Relaxed structures: Pm-3m SrMg(110) on Fm-3m Al(110)

4 cells of SrMg(110) on 9 of Al(110), with [001] along [1-1-4]; the film is strained by +1.0% and +1.0% in the plane and −0.5% along its normal. The learned potential PET-MAD placed the film on the substrate, for up to three pairs of terminations. DFT then relaxed up to 6 Å on each side of the interface, with the rest of the substrate held and the rest of the film rigid, and the same atoms of each slab alone.

The interface (81 Al, 16 Mg and 16 Sr atoms), relaxed in r2SCAN+rVV10:
113
Lattice="2.8127 7.9555 0 -11.2508 3.9777 0 0 0 35.84" pbc="T T F"
Al 0 0.001 6.728
Al -8.438 3.978 6.728
Al -5.626 3.978 6.728
Al -2.813 3.978 6.728
Al 0 3.978 6.728
Al -8.438 7.956 6.728
Al -5.626 7.956 6.728
Al -2.813 7.956 6.728
Al 0 7.956 6.728
Al -4.22 1.988 8.048
Al -1.407 1.988 8.048
Al -9.845 5.965 8.048
Al -7.033 5.965 8.048
Al -4.22 5.965 8.048
Al -1.407 5.965 8.048
Al 1.405 5.965 8.048
Al -7.033 9.943 8.048
Al -4.22 9.943 8.048
Al -8.437 3.976 9.52
Al -5.624 3.976 9.52
Al -2.812 3.976 9.52
Al 0.001 3.976 9.52
Al -8.437 7.954 9.52
Al -5.624 7.954 9.52
Al -2.812 7.954 9.52
Al 0.001 7.954 9.52
Al -8.437 11.932 9.52
Al -4.218 1.987 10.89
Al -1.405 1.987 10.89
Al -9.843 5.965 10.89
Al -7.031 5.965 10.89
Al -4.218 5.965 10.89
Al -1.405 5.965 10.89
Al 1.407 5.965 10.89
Al -7.031 9.943 10.89
Al -4.218 9.943 10.89
Al 0 0 12.33
Al -8.438 3.978 12.33
Al -5.625 3.978 12.33
Al -2.813 3.978 12.33
Al 0 3.978 12.33
Al -8.438 7.956 12.33
Al -5.625 7.956 12.33
Al -2.813 7.956 12.33
Al 0 7.956 12.33
Al -1.418 5.948 13.743
Al -9.848 5.977 13.744
Al -7.02 5.985 13.744
Al 1.41 5.956 13.742
Al -4.231 1.972 13.752
Al -1.421 1.976 13.758
Al -4.22 5.967 13.768
Al -7.017 9.957 13.758
Al -4.208 9.961 13.752
Al -2.845 3.934 15.133
Al -8.432 4.034 15.118
Al -5.625 4 15.135
Al -0.038 3.96 15.141
Al -2.814 7.933 15.132
Al -0.005 7.9 15.115
Al -8.399 7.973 15.141
Al -5.594 7.999 15.135
Al 0 0 15.161
Al -4.23 1.928 16.547
Al -1.48 5.846 16.549
Al 1.449 5.875 16.517
Al -9.886 6.06 16.519
Al -4.208 10.006 16.547
Al -1.449 1.899 16.604
Al -4.222 5.966 16.619
Al -6.958 6.085 16.552
Al -6.988 10.037 16.607
Al -8.426 4.271 17.82
Al -0.011 7.661 17.813
Al -2.949 3.835 17.923
Al -5.717 3.971 17.93
Al -2.72 7.953 17.915
Al -5.49 8.107 17.928
Al -0.069 3.948 17.988
Al -11.245 3.982 18.01
Al -8.369 7.987 17.98
Mg 1.553 5.892 19.724
Mg -9.983 6.06 19.74
Sr -2.128 1.459 20.229
Sr -1.785 5.631 20.256
Sr -6.663 6.307 20.251
Sr -6.293 10.512 20.279
Mg -4.77 3.475 20.536
Mg -3.629 8.476 20.514
Sr 1.26 4.038 23.003
Mg -0.775 7.24 23.149
Mg -2.348 3.092 23.232
Mg -7.888 4.979 23.195
Sr 2.739 7.979 23.259
Mg -6.398 8.813 23.258
Sr -4.285 6.014 23.384
Sr -5.8 2.071 23.456
Sr -2.919 1.04 26.149
Sr -8.544 3.029 26.149
Sr -1.513 5.018 26.149
Sr -7.138 7.007 26.149
Mg 0.602 2.036 26.248
Mg -5.023 4.025 26.248
Mg 2.009 6.014 26.248
Mg -3.617 8.003 26.248
Mg -2.22 3.034 28.943
Mg -7.846 5.023 28.943
Mg -0.814 7.012 28.943
Mg -6.439 9 28.943
Sr -0.109 0.049 29.14
Sr -5.735 2.038 29.14
Sr 1.297 4.027 29.14
Sr -4.329 6.016 29.14

The strained slab of Pm-3m SrMg(110) alone (16 Mg and 16 Sr atoms), relaxed in r2SCAN+rVV10:
32
Lattice="2.8127 7.9555 0 -11.2508 3.9777 0 0 0 22.4" pbc="T T F"
Sr -2.036 0.732 6.639
Sr -6.252 6.697 6.634
Sr -8.281 2.94 6.916
Sr -1.251 4.929 6.916
Mg -4.533 3.357 7.218
Mg -9.846 6.227 7.218
Mg -2.815 8.215 7.218
Mg -8.751 9.322 7.219
Mg -2.323 2.732 9.605
Mg -7.735 5.326 9.601
Mg -0.704 7.313 9.605
Mg -6.543 8.695 9.601
Sr -11.134 3.949 9.864
Sr -4.102 5.937 9.864
Sr -5.924 2.107 10.08
Sr 1.107 4.096 10.08
Sr -2.906 1.037 12.798
Sr -8.532 3.026 12.798
Sr -1.5 5.015 12.798
Sr -7.126 7.004 12.798
Mg 0.615 2.033 12.897
Mg -5.01 4.022 12.897
Mg 2.021 6.011 12.897
Mg -3.604 7.999 12.897
Mg -2.208 3.031 15.593
Mg -7.833 5.019 15.593
Mg -0.801 7.008 15.593
Mg -6.427 8.997 15.593
Sr -0.097 0.046 15.789
Sr -5.722 2.034 15.789
Sr 1.309 4.023 15.789
Sr -4.316 6.012 15.789
